Relaxed structures: Ca2MnRh3

One point defect at a time was put into Ca2MnRh3: Mn vacancy; Rh-on-Mn antisite; Mn-on-Rh antisite. The perfect cell has 36 atoms. Its lattice was held, and the atoms relaxed.

A neutral Mn vacancy in Ca2MnRh3 (R-3m), 36-atom cell, spin-polarized, relaxed in PBEsol:
{"group": "C2/m", "cell": {"a": 9.407, "b": 16.293, "c": 8.649, "beta": 111.26}, "sites": [["Ca", "4i", 0.1914, 0.5, 0.0585], ["Ca", "4i", 0.192, 0, 0.5703], ["Ca", "8j", 0.1849, 0.1647, 0.0621], ["Ca", "8j", 0.1862, 0.3327, 0.56], ["Mn", "2d", 0, 0.5, 0.5], ["Mn", "4g", 0, 0.3337, 0], ["Mn", "4h", 0, 0.1627, 0.5], ["Rh", "4i", 0.2493, 0.5, 0.7367], ["Rh", "8j", 0.0009, 0.2495, 0.7511], ["Rh", "8j", 0.0022, 0.4166, 0.7524], ["Rh", "8j", 0.0067, 0.0816, 0.2625], ["Rh", "8j", 0.2496, 0.3329, 0.2469]]}

A neutral Rh-on-Mn antisite in Ca2MnRh3 (R-3m), 36-atom cell, spin-polarized, relaxed in PBEsol:
{"group": "C2/m", "cell": {"a": 9.407, "b": 16.293, "c": 8.649, "beta": 111.26}, "sites": [["Ca", "4i", 0.1885, 0, 0.5657], ["Ca", "4i", 0.1903, 0.5, 0.0602], ["Ca", "8j", 0.1853, 0.1648, 0.0614], ["Ca", "8j", 0.1873, 0.3334, 0.5616], ["Mn", "2d", 0, 0.5, 0.5], ["Mn", "4g", 0, 0.3331, 0], ["Mn", "4h", 0, 0.1664, 0.5], ["Rh", "2a", 0, 0, 0], ["Rh", "4i", 0.2474, 0.5, 0.7427], ["Rh", "8j", 0.0001, 0.2501, 0.2489], ["Rh", "8j", 0.0011, 0.4165, 0.7507], ["Rh", "8j", 0.0024, 0.0838, 0.2578], ["Rh", "8j", 0.2499, 0.3333, 0.249]]}

A neutral Mn-on-Rh antisite in Ca2MnRh3 (R-3m), 36-atom cell, spin-polarized, relaxed in PBEsol:
36
Lattice="0 3.1356 8.0607 -8.1465 -4.7034 0 8.1465 -4.7034 0" pbc="T T T"
Ca -0.04 -6.271 0.484
Ca -2.675 -1.567 0.484
Ca 2.716 -1.565 0.498
Rh -2.742 -6.273 2.013
Rh 1.365 -4.038 2.008
Rh 4.066 -4.038 2.008
Rh -1.361 -3.922 2.013
Rh 6.792 -3.922 2.013
Rh -6.783 -3.846 2.028
Rh -4.079 -3.846 2.028
Rh 0.027 -1.57 2.013
Mn 2.715 -6.264 2.063
Ca 2.716 -1.576 3.529
Ca -0.056 -6.276 3.552
Ca -2.659 -1.573 3.552
Mn 0.009 -3.147 4.016
Mn 5.422 -3.147 4.016
Mn -5.431 -3.106 4.06
Ca -2.727 -4.697 4.536
Ca 0.012 0.006 4.536
Ca 2.716 -4.67 4.584
Rh -0.011 -4.698 6.042
Rh -1.355 -2.35 6.047
Rh 1.351 -2.357 6.042
Rh 4.08 -2.357 6.042
Rh 6.786 -2.35 6.047
Rh -6.793 -2.344 6.044
Rh -4.069 -2.344 6.044
Rh -2.705 0.005 6.042
Rh 2.716 0.006 6.035
Ca 2.715 -4.721 7.542
Ca -2.72 -4.705 7.558
Ca 0.004 -0.002 7.558
Mn 2.716 -1.533 8.004
Mn 0.002 -6.262 8.053
Mn -2.718 -1.558 8.053
